Relaxed structures: Fm-3m Al(100) on P4/nmm Ba2OTe(001)

13 cells of Al(100) on 4 of Ba2OTe(001), with [05-1] along [100]; the film is strained by −0.6% and −0.6% in the plane and +0.7% along its normal. The learned potential PET-MAD placed the film on the substrate, for up to three pairs of terminations. DFT then relaxed up to 6 Å on each side of the interface, with the rest of the substrate held and the rest of the film rigid, and the same atoms of each slab alone.

The interface (Al78Ba32O16Te16), relaxed in r2SCAN+rVV10:
142
Lattice="10.0835 0 0 0 10.0835 0 0 0 43.2" pbc="T T F"
Ba 0.003 2.524 6.631
Ba 5.045 2.524 6.631
Ba 0.003 7.565 6.631
Ba 5.045 7.565 6.631
Te 2.523 0.003 6.953
Te 7.565 0.003 6.953
Te 2.523 5.045 6.953
Te 7.565 5.045 6.953
O 0.005 2.526 9.012
O 5.047 2.526 9.012
O 0.005 7.567 9.012
O 5.047 7.567 9.012
Ba 5.036 0 9.918
Ba 10.078 0 9.918
Ba 2.514 2.521 9.913
Ba 7.556 2.521 9.913
Ba 5.036 5.042 9.918
Ba 10.078 5.042 9.918
Ba 2.514 7.563 9.913
Ba 7.556 7.563 9.913
O 2.521 0 10.794
O 7.563 0 10.794
O 2.521 5.042 10.794
O 7.563 5.042 10.794
Te 0 2.521 12.879
Te 5.042 2.521 12.879
Te 0 7.563 12.879
Te 5.042 7.563 12.879
Ba 2.521 0 13.233
Ba 7.563 0 13.233
Ba 2.521 5.042 13.233
Ba 7.563 5.042 13.233
Ba 0 2.521 16.547
Ba 5.042 2.521 16.547
Ba 0 7.563 16.547
Ba 5.042 7.563 16.547
Te 2.521 0 16.901
Te 7.563 0 16.901
Te 2.521 5.042 16.901
Te 7.563 5.042 16.901
O 0 2.521 18.986
O 5.042 2.521 18.986
O 0 7.563 18.986
O 5.042 7.563 18.986
Ba 5.032 0 19.851
Ba 10.075 0 19.883
Ba 2.538 2.523 19.867
Ba 7.54 2.523 19.887
Ba 5.034 5.041 19.889
Ba 10.074 5.042 19.871
Ba 2.535 7.558 19.887
Ba 7.536 7.561 19.869
O 2.494 0.006 20.758
O 2.468 5.03 20.789
O 7.59 5.05 20.789
O 7.565 10.074 20.756
Te 5.036 2.533 22.686
Te 5.02 7.546 22.688
Te 10.021 2.454 22.974
Te 0.027 7.625 22.973
Ba 2.629 0.014 23.186
Ba 2.576 5.008 23.232
Ba 7.476 5.07 23.231
Ba 7.423 10.068 23.183
Al 9.718 2.057 25.833
Al 0.283 8.019 25.829
Al 3.398 2.678 26.429
Al 4.998 5.036 26.448
Al 6.593 7.397 26.427
Al 5.768 1.129 26.456
Al 7.348 3.418 26.506
Al 1.124 4.285 26.53
Al 8.867 5.796 26.535
Al 2.648 6.653 26.509
Al 4.222 8.942 26.461
Al 1.742 0.318 26.563
Al 8.249 9.753 26.564
Al 1.48 2.318 28.45
Al 5.367 3.089 28.438
Al 4.625 6.983 28.44
Al 3.828 0.77 28.466
Al 7.734 1.558 28.481
Al 9.269 3.838 28.456
Al 3.067 4.642 28.473
Al 6.923 5.43 28.473
Al 0.722 6.236 28.457
Al 8.509 7.756 28.454
Al 2.256 8.516 28.482
Al 6.161 9.305 28.466
Al 10.037 10.078 28.539
Al 1.9 0.388 30.5
Al 5.766 1.163 30.477
Al 9.651 1.933 30.483
Al 3.431 2.711 30.482
Al 7.315 3.481 30.49
Al 1.112 4.272 30.481
Al 4.995 5.036 30.493
Al 8.878 5.801 30.481
Al 2.675 6.592 30.49
Al 6.558 7.362 30.482
Al 0.337 8.141 30.484
Al 4.223 8.91 30.477
Al 8.089 9.686 30.5
Al 3.831 0.77 32.459
Al 7.709 1.546 32.459
Al 1.504 2.322 32.459
Al 5.382 3.098 32.459
Al 9.26 3.873 32.459
Al 3.055 4.649 32.459
Al 6.933 5.424 32.459
Al 0.728 6.2 32.459
Al 4.606 6.976 32.459
Al 8.485 7.751 32.459
Al 2.279 8.527 32.459
Al 6.158 9.303 32.459
Al 10.036 10.078 32.459
Al 1.891 0.383 34.482
Al 5.77 1.158 34.482
Al 9.648 1.934 34.482
Al 3.443 2.71 34.482
Al 7.321 3.485 34.482
Al 1.116 4.261 34.482
Al 4.994 5.037 34.482
Al 8.872 5.812 34.482
Al 2.667 6.588 34.482
Al 6.545 7.364 34.482
Al 0.34 8.139 34.482
Al 4.218 8.915 34.482
Al 8.097 9.691 34.482
Al 3.832 0.769 36.52
Al 7.71 1.545 36.52
Al 1.505 2.32 36.52
Al 5.383 3.096 36.52
Al 9.262 3.872 36.52
Al 3.057 4.647 36.52
Al 6.935 5.423 36.52
Al 0.73 6.199 36.52
Al 4.608 6.974 36.52
Al 8.486 7.75 36.52
Al 2.281 8.525 36.52
Al 6.159 9.301 36.52
Al 10.037 10.077 36.52

The strained slab of Fm-3m Al(100) alone (Al78), relaxed in r2SCAN+rVV10:
78
Lattice="10.0835 0 0 0 10.0835 0 0 0 24" pbc="T T F"
Al 1.885 0.383 7.05
Al 5.763 1.158 7.05
Al 9.642 1.934 7.05
Al 3.436 2.71 7.05
Al 7.314 3.485 7.05
Al 1.109 4.261 7.05
Al 4.988 5.037 7.05
Al 8.866 5.812 7.05
Al 2.661 6.588 7.05
Al 6.539 7.364 7.05
Al 0.334 8.139 7.05
Al 4.212 8.915 7.05
Al 8.09 9.691 7.05
Al 3.824 0.771 9.052
Al 7.702 1.546 9.052
Al 1.497 2.322 9.052
Al 5.375 3.098 9.052
Al 9.254 3.873 9.052
Al 3.048 4.649 9.052
Al 6.927 5.424 9.052
Al 0.721 6.2 9.052
Al 4.6 6.976 9.052
Al 8.478 7.751 9.052
Al 2.273 8.527 9.052
Al 6.151 9.303 9.052
Al 10.029 10.078 9.052
Al 1.885 0.383 11.045
Al 5.763 1.158 11.045
Al 9.641 1.934 11.045
Al 3.436 2.71 11.045
Al 7.314 3.485 11.045
Al 1.109 4.261 11.045
Al 4.987 5.037 11.045
Al 8.866 5.812 11.045
Al 2.66 6.588 11.045
Al 6.538 7.364 11.045
Al 0.333 8.139 11.045
Al 4.212 8.915 11.045
Al 8.09 9.691 11.045
Al 3.823 0.77 13.013
Al 7.702 1.546 13.013
Al 1.496 2.322 13.013
Al 5.375 3.098 13.013
Al 9.253 3.873 13.013
Al 3.048 4.649 13.013
Al 6.926 5.424 13.013
Al 0.721 6.2 13.013
Al 4.599 6.976 13.013
Al 8.477 7.751 13.013
Al 2.272 8.527 13.013
Al 6.15 9.303 13.013
Al 10.029 10.078 13.013
Al 1.884 0.383 15.036
Al 5.762 1.158 15.036
Al 9.641 1.934 15.036
Al 3.435 2.71 15.036
Al 7.314 3.485 15.036
Al 1.108 4.261 15.036
Al 4.987 5.037 15.036
Al 8.865 5.812 15.036
Al 2.66 6.588 15.036
Al 6.538 7.364 15.036
Al 0.333 8.139 15.036
Al 4.211 8.915 15.036
Al 8.089 9.691 15.036
Al 3.825 0.769 17.075
Al 7.703 1.545 17.075
Al 1.498 2.32 17.075
Al 5.376 3.096 17.075
Al 9.254 3.872 17.075
Al 3.049 4.647 17.075
Al 6.928 5.423 17.075
Al 0.722 6.199 17.075
Al 4.601 6.974 17.075
Al 8.479 7.75 17.075
Al 2.273 8.525 17.075
Al 6.152 9.301 17.075
Al 10.03 10.077 17.075
